Relaxed structures: Au

In pure Au, one Au atom in 32 was replaced by Ca, Sc or Y. All runs used one cell of 32 atoms, in which the atoms and the lattice relaxed.

Au (Im-3m), relaxed in SOGGA (VASP):
{"group": "Im-3m", "cell": {"a": 3.227}, "sites": [["Au", "2a", 0, 0, 0]]}

Ca substituting for Au in Au (Im-3m), 1 in 32, relaxed in r2SCAN (our DFT code):
{"group": "Fm-3m", "cell": {"a": 13.173}, "sites": [["Au", "4b", 0, 0, 0.5], ["Au", "8c", 0.25, 0.25, 0.25], ["Au", "24d", 0, 0.25, 0.25], ["Au", "24e", 0, 0, 0.2454], ["Au", "32f", 0.1239, 0.1239, 0.3761], ["Au", "32f", 0.1284, 0.1284, 0.1284], ["Ca", "4a", 0, 0, 0]]}

Ca substituting for Au in Au (Im-3m), 1 in 32, relaxed in PBEsol (our DFT code):
{"group": "Fm-3m", "cell": {"a": 13.035}, "sites": [["Au", "4b", 0, 0, 0.5], ["Au", "8c", 0.25, 0.25, 0.25], ["Au", "24d", 0, 0.25, 0.25], ["Au", "24e", 0, 0, 0.2465], ["Au", "32f", 0.1241, 0.1241, 0.3759], ["Au", "32f", 0.1282, 0.1282, 0.1282], ["Ca", "4a", 0, 0, 0]]}

Ca substituting for Au in Au (Im-3m), 1 in 32, relaxed in SOGGA (VASP):
{"group": "Fm-3m", "cell": {"a": 12.965}, "sites": [["Au", "4b", 0, 0, 0.5], ["Au", "8c", 0.25, 0.25, 0.25], ["Au", "24d", 0, 0.25, 0.25], ["Au", "24e", 0, 0, 0.2469], ["Au", "32f", 0.1242, 0.1242, 0.3758], ["Au", "32f", 0.1281, 0.1281, 0.1281], ["Ca", "4a", 0, 0, 0]]}

Ca substituting for Au in Au (Im-3m), 1 in 32, relaxed in r2SCAN+SOC (our DFT code):
{"group": "Fm-3m", "cell": {"a": 13.132}, "sites": [["Au", "4b", 0, 0, 0.5], ["Au", "8c", 0.25, 0.25, 0.25], ["Au", "24d", 0, 0.25, 0.25], ["Au", "24e", 0, 0, 0.2454], ["Au", "32f", 0.1239, 0.1239, 0.3761], ["Au", "32f", 0.1286, 0.1286, 0.1286], ["Ca", "4a", 0, 0, 0]]}

Ca substituting for Au in Au (Im-3m), 1 in 32, relaxed in HSE06 (our DFT code):
{"group": "Fm-3m", "cell": {"a": 13.184}, "sites": [["Au", "4b", 0, 0, 0.5], ["Au", "8c", 0.25, 0.25, 0.25], ["Au", "24d", 0, 0.25, 0.25], ["Au", "24e", 0, 0, 0.2466], ["Au", "32f", 0.1242, 0.1242, 0.3758], ["Au", "32f", 0.1283, 0.1283, 0.1283], ["Ca", "4a", 0, 0, 0]]}

Ca substituting for Au in Au (Im-3m), 1 in 32, relaxed in HISS (our DFT code):
{"group": "Fm-3m", "cell": {"a": 13.171}, "sites": [["Au", "4b", 0, 0, 0.5], ["Au", "8c", 0.25, 0.25, 0.25], ["Au", "24d", 0, 0.25, 0.25], ["Au", "24e", 0, 0, 0.2469], ["Au", "32f", 0.1243, 0.1243, 0.3757], ["Au", "32f", 0.1282, 0.1282, 0.1282], ["Ca", "4a", 0, 0, 0]]}

Sc substituting for Au in Au (Im-3m), 1 in 32, relaxed in r2SCAN (our DFT code):
{"group": "Fm-3m", "cell": {"a": 13.129}, "sites": [["Au", "4b", 0, 0, 0.5], ["Au", "8c", 0.25, 0.25, 0.25], ["Au", "24d", 0, 0.25, 0.25], ["Au", "24e", 0, 0, 0.2463], ["Au", "32f", 0.1242, 0.1242, 0.3758], ["Au", "32f", 0.1254, 0.1254, 0.1254], ["Sc", "4a", 0, 0, 0]]}

Sc substituting for Au in Au (Im-3m), 1 in 32, relaxed in PBEsol (our DFT code):
{"group": "Fm-3m", "cell": {"a": 12.996}, "sites": [["Au", "4b", 0, 0, 0.5], ["Au", "8c", 0.25, 0.25, 0.25], ["Au", "24d", 0, 0.25, 0.25], ["Au", "24e", 0, 0, 0.247], ["Au", "32f", 0.1243, 0.1243, 0.3757], ["Au", "32f", 0.1256, 0.1256, 0.1256], ["Sc", "4a", 0, 0, 0]]}

Sc substituting for Au in Au (Im-3m), 1 in 32, relaxed in SOGGA (VASP):
{"group": "Fm-3m", "cell": {"a": 12.926}, "sites": [["Au", "4b", 0, 0, 0.5], ["Au", "8c", 0.25, 0.25, 0.25], ["Au", "24d", 0, 0.25, 0.25], ["Au", "24e", 0, 0, 0.2472], ["Au", "32f", 0.1244, 0.1244, 0.3756], ["Au", "32f", 0.1257, 0.1257, 0.1257], ["Sc", "4a", 0, 0, 0]]}

Sc substituting for Au in Au (Im-3m), 1 in 32, relaxed in r2SCAN+SOC (our DFT code):
{"group": "Fm-3m", "cell": {"a": 13.089}, "sites": [["Au", "4b", 0, 0, 0.5], ["Au", "8c", 0.25, 0.25, 0.25], ["Au", "24d", 0, 0.25, 0.25], ["Au", "24e", 0, 0, 0.2462], ["Au", "32f", 0.1242, 0.1242, 0.3758], ["Au", "32f", 0.1257, 0.1257, 0.1257], ["Sc", "4a", 0, 0, 0]]}

Sc substituting for Au in Au (Im-3m), 1 in 32, relaxed in HSE06 (our DFT code):
{"group": "Fm-3m", "cell": {"a": 13.137}, "sites": [["Au", "4b", 0, 0, 0.5], ["Au", "8c", 0.25, 0.25, 0.25], ["Au", "24d", 0, 0.25, 0.25], ["Au", "24e", 0, 0, 0.247], ["Au", "32f", 0.1243, 0.1243, 0.3757], ["Au", "32f", 0.1253, 0.1253, 0.1253], ["Sc", "4a", 0, 0, 0]]}

Sc substituting for Au in Au (Im-3m), 1 in 32, relaxed in HISS (our DFT code):
{"group": "Fm-3m", "cell": {"a": 13.123}, "sites": [["Au", "4b", 0, 0, 0.5], ["Au", "8c", 0.25, 0.25, 0.25], ["Au", "24d", 0, 0.25, 0.25], ["Au", "24e", 0, 0, 0.2473], ["Au", "32f", 0.1243, 0.1243, 0.3757], ["Au", "32f", 0.1253, 0.1253, 0.1253], ["Sc", "4a", 0, 0, 0]]}

Y substituting for Au in Au (Im-3m), 1 in 32, relaxed in r2SCAN (our DFT code):
{"group": "Fm-3m", "cell": {"a": 13.181}, "sites": [["Au", "4b", 0, 0, 0.5], ["Au", "8c", 0.25, 0.25, 0.25], ["Au", "24d", 0, 0.25, 0.25], ["Au", "24e", 0, 0, 0.2452], ["Au", "32f", 0.1237, 0.1237, 0.3763], ["Au", "32f", 0.1284, 0.1284, 0.1284], ["Y", "4a", 0, 0, 0]]}

Y substituting for Au in Au (Im-3m), 1 in 32, relaxed in PBEsol (our DFT code):
{"group": "Fm-3m", "cell": {"a": 13.044}, "sites": [["Au", "4b", 0, 0, 0.5], ["Au", "8c", 0.25, 0.25, 0.25], ["Au", "24d", 0, 0.25, 0.25], ["Au", "24e", 0, 0, 0.2461], ["Au", "32f", 0.124, 0.124, 0.376], ["Au", "32f", 0.1283, 0.1283, 0.1283], ["Y", "4a", 0, 0, 0]]}

Y substituting for Au in Au (Im-3m), 1 in 32, relaxed in SOGGA (VASP):
{"group": "Fm-3m", "cell": {"a": 12.972}, "sites": [["Au", "4b", 0, 0, 0.5], ["Au", "8c", 0.25, 0.25, 0.25], ["Au", "24d", 0, 0.25, 0.25], ["Au", "24e", 0, 0, 0.2464], ["Au", "32f", 0.1241, 0.1241, 0.3759], ["Au", "32f", 0.1282, 0.1282, 0.1282], ["Y", "4a", 0, 0, 0]]}

Y substituting for Au in Au (Im-3m), 1 in 32, relaxed in r2SCAN+SOC (our DFT code):
{"group": "Fm-3m", "cell": {"a": 13.14}, "sites": [["Au", "4b", 0, 0, 0.5], ["Au", "8c", 0.25, 0.25, 0.25], ["Au", "24d", 0, 0.25, 0.25], ["Au", "24e", 0, 0, 0.2452], ["Au", "32f", 0.1237, 0.1237, 0.3763], ["Au", "32f", 0.1286, 0.1286, 0.1286], ["Y", "4a", 0, 0, 0]]}

Y substituting for Au in Au (Im-3m), 1 in 32, relaxed in HSE06 (our DFT code):
{"group": "Fm-3m", "cell": {"a": 13.187}, "sites": [["Au", "4b", 0, 0, 0.5], ["Au", "8c", 0.25, 0.25, 0.25], ["Au", "24d", 0, 0.25, 0.25], ["Au", "24e", 0, 0, 0.2461], ["Au", "32f", 0.124, 0.124, 0.376], ["Au", "32f", 0.1282, 0.1282, 0.1282], ["Y", "4a", 0, 0, 0]]}

Y substituting for Au in Au (Im-3m), 1 in 32, relaxed in HISS (our DFT code):
{"group": "Fm-3m", "cell": {"a": 13.173}, "sites": [["Au", "4b", 0, 0, 0.5], ["Au", "8c", 0.25, 0.25, 0.25], ["Au", "24d", 0, 0.25, 0.25], ["Au", "24e", 0, 0, 0.2464], ["Au", "32f", 0.124, 0.124, 0.376], ["Au", "32f", 0.1282, 0.1282, 0.1282], ["Y", "4a", 0, 0, 0]]}
